Relaxed structures: P-3m1 Sc2C(0001) on Fddd TiSi2(111)

7 cells of Sc2C(0001) on 3 of TiSi2(111), with [1-100] along [01-1]; the film is strained by +3.2% and −2.2% in the plane and +0.3% along its normal. The learned potential PET-MAD placed the film on the substrate, for up to three pairs of terminations. DFT then relaxed up to 6 Å on each side of the interface, with the rest of the substrate held and the rest of the film rigid, and the same atoms of each slab alone.

The interface (21 C, 42 Sc, 48 Si and 24 Ti atoms), relaxed in r2SCAN+rVV10:
135
Lattice="-3.557 4.729 0 -10.7125 -4.729 0 0 0 43.2" pbc="T T F"
Si -11.875 -0.76 7.063
Si -7.118 -0.76 7.063
Si -2.362 -0.76 7.063
Si -10.578 -2.696 7.641
Si -9.378 2.034 7.641
Si -4.622 2.034 7.641
Ti -9.451 -0.42 7.986
Ti -4.694 -0.42 7.986
Ti -3.495 4.31 7.986
Ti -8.276 -3.191 8.786
Ti -7.077 1.538 8.786
Ti -2.32 1.538 8.786
Si -11.788 -0.974 9.397
Si -7.031 -0.974 9.397
Si -2.275 -0.974 9.397
Si -10.624 -3.79 10.128
Si -9.424 0.939 10.128
Si -4.668 0.939 10.128
Si -9.494 -1.561 10.4
Si -4.738 -1.561 10.4
Si -3.538 3.168 10.4
Si -11.896 0.415 11.374
Si -7.139 0.415 11.374
Si -2.382 0.415 11.374
Ti -11.838 -2.147 11.684
Ti -7.081 -2.147 11.684
Ti -5.882 2.582 11.684
Ti -9.471 -0.218 12.59
Ti -4.715 -0.218 12.59
Ti -3.515 4.511 12.59
Si -9.451 -2.74 12.915
Si -8.251 1.989 12.915
Si -3.495 1.989 12.915
Si -11.829 -0.826 13.844
Si -7.072 -0.826 13.844
Si -2.316 -0.826 13.844
Si -10.692 1.402 14.124
Si -5.935 1.402 14.124
Si -1.179 1.402 14.124
Si -9.513 -1.414 15.054
Si -4.756 -1.414 15.054
Si -3.557 3.315 15.054
Ti -9.492 -3.936 15.378
Ti -8.293 0.793 15.378
Ti -3.536 0.793 15.378
Ti -11.893 -2.01 16.284
Ti -7.136 -2.008 16.307
Ti -5.934 2.721 16.315
Si -10.646 0.16 16.566
Si -5.889 0.161 16.582
Si -1.133 0.176 16.601
Si -3.528 2.143 17.548
Si -9.482 -2.567 17.558
Si -8.276 2.16 17.591
Si -13.101 -0.375 17.8
Si -8.331 -0.364 17.881
Si -3.569 -0.363 17.879
Si -10.699 1.499 18.558
Si -5.943 1.48 18.598
Si -1.221 1.563 18.629
Ti -10.7 -0.978 19.21
Ti -4.763 3.742 19.169
Ti -5.951 -1.006 19.28
Ti -9.489 -3.783 19.909
Ti -8.296 0.991 20.007
Ti -3.521 1.007 19.99
Si -13.132 -1.501 20.331
Si -8.563 -1.424 20.655
Si -3.699 -1.361 20.731
Si -1.06 1.085 20.92
Si -10.652 1.402 20.86
Si -5.847 1.449 20.915
Sc -5.05 3.764 22.837
Sc -9.604 -3.603 22.941
Sc -7.064 -1.573 23.016
Sc -10.076 -0.283 22.96
Sc -4.483 0.367 23.012
Sc -7.603 1.775 23.046
Sc -1.976 2.436 23.032
C -3.151 4.031 24.135
C -7.75 -3.404 24.203
C -10.789 -2.048 24.167
C -5.218 -1.379 24.229
C -8.26 -0.021 24.242
C -2.649 0.638 24.208
C -5.697 2.005 24.219
Sc -8.927 -1.837 25.425
Sc -3.297 -1.158 25.426
Sc -11.988 -0.478 25.399
Sc -6.361 0.218 25.45
Sc -0.758 0.848 25.38
Sc -3.827 2.23 25.405
Sc -9.448 1.539 25.456
Sc -7.809 -3.355 28.443
Sc -10.864 -2.004 28.443
Sc -5.257 -1.329 28.443
Sc -8.312 0.023 28.443
Sc -2.704 0.698 28.443
Sc -5.759 2.049 28.443
Sc -3.206 4.076 28.443
C -8.99 -1.775 29.674
C -3.382 -1.1 29.674
C -12.045 -0.424 29.674
C -6.437 0.251 29.674
C -0.83 0.927 29.674
C -9.492 1.603 29.674
C -3.885 2.278 29.674
Sc -9.669 -3.577 30.907
Sc -7.116 -1.55 30.907
Sc -10.171 -0.199 30.907
Sc -4.564 0.477 30.907
Sc -7.618 1.828 30.907
Sc -2.011 2.503 30.907
Sc -5.066 3.854 30.907
Sc -9.407 -1.794 33.843
Sc -3.799 -1.119 33.843
Sc -12.461 -0.443 33.843
Sc -6.854 0.233 33.843
Sc -1.247 0.908 33.843
Sc -9.909 1.584 33.843
Sc -4.301 2.259 33.843
C -10.087 -3.59 35.108
C -7.535 -1.563 35.108
C -10.589 -0.212 35.108
C -4.982 0.464 35.108
C -8.037 1.815 35.108
C -2.429 2.491 35.108
C -5.484 3.842 35.108
Sc -8.207 -3.366 36.27
Sc -11.262 -2.015 36.27
Sc -5.655 -1.339 36.27
Sc -8.71 0.012 36.27
Sc -3.102 0.688 36.27
Sc -6.157 2.039 36.27
Sc -3.605 4.065 36.27

The strained slab of P-3m1 Sc2C(0001) alone (21 C and 42 Sc atoms), relaxed in r2SCAN+rVV10:
63
Lattice="-3.557 4.729 0 -10.7125 -4.729 0 0 0 26.88" pbc="T T F"
Sc -9.711 -3.597 6.813
Sc -7.159 -1.57 6.813
Sc -10.213 -0.219 6.813
Sc -4.606 0.457 6.813
Sc -7.661 1.808 6.813
Sc -2.054 2.483 6.813
Sc -5.108 3.835 6.813
C -7.828 -3.376 7.897
C -10.883 -2.025 7.897
C -5.275 -1.349 7.897
C -8.33 0.002 7.897
C -2.723 0.678 7.897
C -5.778 2.029 7.897
C -3.225 4.056 7.897
Sc -9.025 -1.793 9.231
Sc -3.417 -1.117 9.231
Sc -12.079 -0.442 9.231
Sc -6.472 0.234 9.231
Sc -0.865 0.909 9.231
Sc -9.527 1.585 9.231
Sc -3.92 2.26 9.231
Sc -8.083 -3.361 12.208
Sc -11.138 -2.01 12.208
Sc -5.53 -1.334 12.208
Sc -8.585 0.017 12.208
Sc -2.978 0.693 12.208
Sc -6.033 2.044 12.208
Sc -3.48 4.07 12.208
C -9.263 -1.781 13.439
C -3.656 -1.105 13.439
C -12.318 -0.43 13.439
C -6.711 0.246 13.439
C -1.103 0.921 13.439
C -9.766 1.597 13.439
C -4.158 2.272 13.439
Sc -9.942 -3.583 14.673
Sc -7.39 -1.556 14.673
Sc -10.444 -0.205 14.673
Sc -4.837 0.471 14.673
Sc -7.892 1.822 14.673
Sc -2.285 2.498 14.673
Sc -5.339 3.849 14.673
Sc -9.68 -1.8 17.608
Sc -4.073 -1.124 17.608
Sc -12.735 -0.449 17.608
Sc -7.128 0.227 17.608
Sc -1.52 0.903 17.608
Sc -10.182 1.578 17.608
Sc -4.575 2.254 17.608
C -10.361 -3.595 18.874
C -7.808 -1.569 18.874
C -2.201 -0.893 18.874
C -10.863 -0.218 18.874
C -5.256 0.458 18.874
C -8.31 1.809 18.874
C -2.703 2.485 18.874
Sc -8.481 -3.372 20.035
Sc -11.536 -2.021 20.035
Sc -5.929 -1.345 20.035
Sc -8.983 0.006 20.035
Sc -3.376 0.682 20.035
Sc -6.431 2.033 20.035
Sc -3.878 4.06 20.035
